CaRhGe3 (I4mm)

The starting structure is a guess, made by putting other elements into another crystal's structure, and relaxing or resizing it with learned potentials.

How was it computed?
Our DFT code relaxed the cell in r2SCAN, with our DFT code's soft PAW datasets, plane waves to 500 eV, Gaussian smearing of 0.1 eV. A copy was also relaxed with PBEsol (our DFT code).

Computing times, on virtual CPUs of a shared AMD EPYC server
Method | k-points | One run
r2SCAN (our DFT code) | 9×9×9 | 37 s on 1 CPU
PBEsol (our DFT code) | 9×9×9 | 29 s on 1 CPU
rSCAN (VASP) | 9×9×9 | not given
HSE06 (our DFT code) | 7×7×7 | 48 s on 4 CPUs
PBEsol+DMFT (w2dynamics) | 10×10×10 | not given
One run is the wall time to compute the 5-atom cell from scratch, at fixed geometry with those k-points, plus any analysis of its bands, orbitals and charges, which differs between methods. DMFT's k-points and times are for primitive cells, which can have fewer atoms, and one run covers its bands and all the iterations of its loop.

The plasma energy is the unscreened one, from the bands' slopes on the Fermi surface, which was sampled on a fine grid of its own, and not on the k-mesh. It is not the plasmon's energy, which is shifted by transitions between bands. Among metals that have been measured, Drude fits to optical data mostly come within 10% of such values for simple and noble metals. They are up to about 40% lower for transition metals and their compounds, and lower still for strongly correlated ones. The mean over directions is a root mean square. The resistivity is only the part that phonons cause in a perfect, ordered crystal, by the Boltzmann equation with harmonic phonons and no thermal expansion. In tests, half of 74 compounds measured 1.1 to 2 times r2SCAN's value, or 1.2 to 2.1 times PBEsol's, in part from their defects. A quarter measured more, carbides often several times as much, and a few about a third less than was computed. The mean over directions is the inverse of the mean conductivity, and is near a polycrystal's value.

Where are the atoms?
The crystal is tetragonal (I4mm). Its primitive cell in extended XYZ format, in Å:
5
Lattice="0 -4.3822 0 -4.3822 0 0 2.1911 -2.1911 -5.026" pbc="T T T"
Ca 0 -4.382 -0.032
Ge 0 -4.382 -4.179
Ge -2.191 -4.382 -2.598
Ge 0 -2.191 -2.598
Rh -2.191 -2.191 -1.528

What does the calculation predict?
Property | r2SCAN | PBEsol
Formation energy (eV/atom) | −0.563 | −0.593
Volume per atom (Å³) | 19.30 | 19.01
Resistivity from phonons at 300 K (mean over directions), in μΩ cm | 31.8 | 29.0
Drude plasma energy (mean over directions), in eV | 4.35 | 4.32

It has no band gap in r2SCAN, and the states at the Fermi level are mainly Ge p and Rh d. It has none in HSE06 either. Dynamical mean-field theory (PBEsol+DMFT in w2dynamics; U = 4.5 eV and J = 0.67 eV on Rh d) describes the paramagnet at 600 K. Such results depend on U and J. The paramagnet is a Fermi liquid. It has a mass enhancement of 1.0 and no large unscreened d moment.

What is known of its stability?
At 0 K, r2SCAN finds no imaginary vibration in a supercell of 135 atoms.